Relaxed crystal structures

MgMn(CO3)2 (R-3), relaxed in r2SCAN+U:
{"group": "R-3", "cell": {"a": 4.71, "c": 15.28}, "sites": [["Mg", "3a", 0, 0, 0], ["Mn", "3b", 0, 0, 0.5], ["C", "6c", 0, 0, 0.2529], ["O", "18f", 0.0135, 0.2793, 0.7474]]}

Ba3Mn2RuO9 (R3m), relaxed in r2SCAN+U:
{"group": "R3m", "cell": {"a": 5.711, "c": 21.327}, "sites": [["Ba", "3a", 0, 0, 0], ["Ba", "3a", 0, 0, 0.217], ["Ba", "3a", 0, 0, 0.4371], ["Mn", "3a", 0, 0, 0.7204], ["Mn", "3a", 0, 0, 0.8366], ["Ru", "3a", 0, 0, 0.6014], ["O", "9b", 0.1466, 0.8534, 0.7776], ["O", "9b", 0.1706, 0.8294, 0.5508], ["O", "9b", 0.1831, 0.8169, 0.3302]]}

Ba3Mn2RuO9 (C2/m), relaxed in r2SCAN+U:
{"group": "C2/m", "cell": {"a": 9.996, "b": 5.679, "c": 7.925, "beta": 115.23}, "sites": [["Ba", "2a", 0, 0, 0], ["Ba", "4i", 0.2239, 0, 0.662], ["Mn", "4i", 0.3777, 0, 0.1366], ["Ru", "2d", 0, 0.5, 0.5], ["O", "2b", 0, 0.5, 0], ["O", "4e", 0.25, 0.25, 0], ["O", "4i", 0.2892, 0, 0.3437], ["O", "8j", 0.0088, 0.2738, 0.3177]]}

Ba3Mn2TiO9 (R-3m), relaxed in r2SCAN+U:
{"group": "R-3m", "cell": {"a": 5.701, "c": 21.235}, "sites": [["Ba", "3a", 0, 0, 0], ["Ba", "6c", 0, 0, 0.2222], ["Mn", "6c", 0, 0, 0.3804], ["Ti", "3b", 0, 0, 0.5], ["O", "9e", 0.5, 0, 0], ["O", "18h", 0.1486, 0.8514, 0.5605]]}

Ba3Mn2RuO9 (Cm), relaxed in r2SCAN+U:
{"group": "Cm", "cell": {"a": 10.034, "b": 5.674, "c": 7.949, "beta": 115.53}, "sites": [["Ba", "2a", 0, 0, 0], ["Ba", "2a", 0.2189, 0, 0.6642], ["Ba", "2a", 0.7714, 0, 0.3387], ["Mn", "2a", 0.3784, 0, 0.1362], ["Mn", "2a", 0.6234, 0, 0.8633], ["Ru", "2a", 0.49, 0, 0.5015], ["O", "2a", 0.5162, 0, 1.006], ["O", "4b", 0.2511, 0.2513, -0.0022], ["O", "2a", 0.2815, 0, 0.3572], ["O", "2a", 0.7039, 0, 0.67], ["O", "4b", 0.0037, 0.274, 0.3242], ["O", "4b", 0.9874, 0.2739, 0.6878]]}
